Relaxed crystal structures

BaHgF4 (R-3m), relaxed in r2SCAN:
{"group": "R-3m", "cell": {"a": 4.191, "c": 20.009}, "sites": [["Ba", "3a", 0, 0, 0], ["Hg", "3b", 0, 0, 0.5], ["F", "6c", 0, 0, 0.133], ["F", "6c", 0, 0, 0.383]]}

BaHgF4 (C2/m), relaxed in r2SCAN:
{"group": "C2/m", "cell": {"a": 6.933, "b": 4.421, "c": 7.232, "beta": 110.74}, "sites": [["Ba", "2a", 0, 0, 0], ["Hg", "2d", 0, 0.5, 0.5], ["F", "4i", 0.1568, 0, 0.3961], ["F", "4i", 0.4003, 0, 0.1463]]}

BaZn2F6 (C2/m), relaxed in r2SCAN:
{"group": "C2/m", "cell": {"a": 10.127, "b": 4.142, "c": 7.699, "beta": 117.63}, "sites": [["Ba", "2a", 0, 0, 0], ["Zn", "4i", 0.8279, 0, 0.4162], ["F", "4i", 0.9848, 0, 0.3263], ["F", "4i", 0.6711, 0, 0.1429], ["F", "4i", 0.2901, 0, 0.4247]]}

BaMg2F6 (C2/m), relaxed in r2SCAN:
{"group": "C2/m", "cell": {"a": 9.91, "b": 4.016, "c": 7.642, "beta": 115.46}, "sites": [["Ba", "2a", 0, 0, 0], ["Mg", "4i", 0.83, 0, 0.418], ["F", "4i", 0.9891, 0, 0.3308], ["F", "4i", 0.6775, 0, 0.1509], ["F", "4i", 0.2979, 0, 0.4335]]}
